Relaxed point defects in CaPd3V4O12 (Im-3)

Each is one defect in a periodic cell, named by the atoms that it adds and removes. Nearby atoms may have rearranged, and its site needn't be the most stable one. Unless it was free, the lattice is the bulk crystal's, which may come from another functional.

One O vacancy (Ca4O47Pd12V16, net moment 16 μB), relaxed in r2SCAN:
79
Lattice="7.3893 7.3893 0 0 -7.3893 7.3893 7.3893 0 -7.3893" pbc="T T T"
O 11.148 2.39 -5.854
O 11.085 5.073 -5.869
V 9.491 1.886 -5.619
V 12.986 5.549 -5.531
O 7.389 -1.188 -5.291
O 8.945 3.589 -5.057
O 13.282 3.7 -5.038
Pd 7.389 0.491 -3.987
O 5.179 1.394 -3.77
O 9.599 1.394 -3.77
Pd 7.389 3.572 -3.751
Pd 7.389 -3.684 -3.67
O 12.398 1.509 -3.696
O 9.737 5.842 -3.69
O 12.506 5.874 -3.696
Pd 11.125 7.352 -3.703
Ca 11.112 3.741 -3.64
O 8.907 3.656 -2.377
O 13.257 3.671 -2.305
O 7.389 -1.411 -2.07
O 7.389 1.413 -2.044
V 5.613 -1.822 -1.851
V 9.165 -1.822 -1.851
V 12.922 1.837 -1.862
V 9.247 5.526 -1.854
V 5.577 1.855 -1.76
V 9.201 1.855 -1.76
O 11.074 2.345 -1.542
O 11.093 5.068 -1.539
O 2.17 0.01 -1.367
O 12.609 0.01 -1.367
O 5.225 0.007 -1.349
O 9.553 0.007 -1.349
Pd 3.694 -3.664 -0.028
Pd 11.084 -3.664 -0.028
O 6.029 -2.182 0.038
O 8.75 -2.182 0.038
Pd 3.69 0.016 -0.003
Ca 7.389 -0.039 0.026
Pd 11.088 0.016 -0.003
O 6.02 2.19 0.042
O 8.759 2.19 0.042
Pd 7.389 3.713 0.006
O 6.018 5.224 -0.009
O 8.761 5.224 -0.009
O 6.076 -5.255 0.099
O 8.702 -5.255 0.099
Pd 7.389 -3.705 0.057
O 2.15 0.039 1.348
O 12.629 0.039 1.348
O 5.219 0.01 1.363
O 9.56 0.01 1.363
O 3.631 -5 1.536
O 3.693 -2.316 1.521
V 5.288 -5.504 1.77
V 5.519 -1.839 1.836
V 9.259 -1.839 1.836
V 1.792 -1.84 1.858
V 5.621 1.831 1.912
V 9.158 1.831 1.912
O 7.389 -1.418 2.207
O 7.389 1.315 2.209
O 5.834 -3.8 2.332
O 1.496 -3.689 2.351
O 2.38 -5.881 3.693
Ca 3.666 -3.648 3.75
O 2.272 -1.515 3.693
O 5.042 -1.548 3.699
Pd 3.653 -0.037 3.686
Pd 7.389 -0.046 3.726
O 5.872 -3.733 5.012
O 1.522 -3.718 5.084
O 7.389 -1.416 5.217
O 7.389 1.343 5.228
V 1.857 -5.552 5.528
V 5.531 -1.863 5.536
O 3.704 -5.044 5.847
O 3.686 -2.321 5.85
Ca 7.389 -0.027 7.323
